Relaxed structures: Fd-3m Si(100) on Pnma Ba3GeO(010)

4 cells of Si(100) on 1 of Ba3GeO(010), with [01-1] along [001]; the film is strained by −1.2% and −2.2% in the plane and +1.6% along its normal. The learned potential PET-MAD placed the film on the substrate, for up to three pairs of terminations. DFT then relaxed up to 6 Å on each side of the interface, with the rest of the substrate held and the rest of the film rigid, and the same atoms of each slab alone.

The strained slab of Fd-3m Si(100) alone (H8Si68), relaxed in r2SCAN+rVV10:
76
Lattice="7.5074 0 0 0 7.5859 0 0 0 38.4" pbc="T T F"
Si 3.754 1.879 7.399
Si 0 6.833 7.4
Si 0 1.473 8.166
Si 3.754 7.24 8.165
Si 1.99 2.38 8.908
Si 5.518 2.38 8.908
Si 1.765 6.332 8.909
Si 5.743 6.332 8.909
Si 1.876 4.356 10.217
Si 5.63 4.356 10.217
Si 1.876 0.564 10.428
Si 5.63 0.564 10.428
Si 7.506 4.347 11.657
Si 3.753 4.366 11.657
Si -0.001 0.555 11.786
Si 3.753 0.571 11.786
Si 3.752 2.46 13.099
Si 7.506 2.46 13.099
Si 3.752 6.253 13.099
Si 7.506 6.253 13.099
Si 1.875 2.46 14.485
Si 5.629 2.46 14.485
Si 1.875 6.253 14.485
Si 5.629 6.253 14.485
Si 1.875 0.563 15.857
Si 5.629 0.563 15.857
Si 1.875 4.356 15.857
Si 5.629 4.356 15.857
Si 3.752 0.563 17.243
Si 7.506 0.563 17.243
Si 3.752 4.356 17.243
Si 7.506 4.356 17.243
Si 3.752 2.46 18.616
Si 7.506 2.46 18.616
Si 3.752 6.253 18.616
Si 7.506 6.253 18.616
Si 1.875 2.46 20.001
Si 5.629 2.46 20.001
Si 1.875 6.253 20.001
Si 5.629 6.253 20.001
Si 1.875 0.563 21.373
Si 5.629 0.563 21.373
Si 1.875 4.356 21.373
Si 5.629 4.356 21.373
Si 3.752 0.563 22.759
Si 7.506 0.563 22.759
Si 3.752 4.356 22.759
Si 7.506 4.356 22.759
Si 3.752 2.46 24.132
Si 7.506 2.46 24.132
Si 3.752 6.253 24.132
Si 7.506 6.253 24.132
Si 1.875 2.461 25.513
Si 5.629 2.461 25.513
Si 1.875 6.254 25.513
Si 5.629 6.254 25.513
Si 1.905 0.565 26.882
Si 5.659 0.565 26.882
Si 1.905 4.358 26.882
Si 5.659 4.358 26.882
Si 0.031 0.569 28.264
Si 3.785 0.569 28.264
Si 0.031 4.362 28.264
Si 3.785 4.362 28.264
Si 3.455 2.465 29.569
Si 7.208 2.465 29.569
Si 3.455 6.258 29.569
Si 7.208 6.258 29.569
H 1.981 2.467 29.755
H 5.734 2.467 29.755
H 1.981 6.26 29.755
H 5.734 6.26 29.755
H 0.214 2.463 30.961
H 3.968 2.463 30.961
H 0.214 6.256 30.961
H 3.968 6.256 30.961
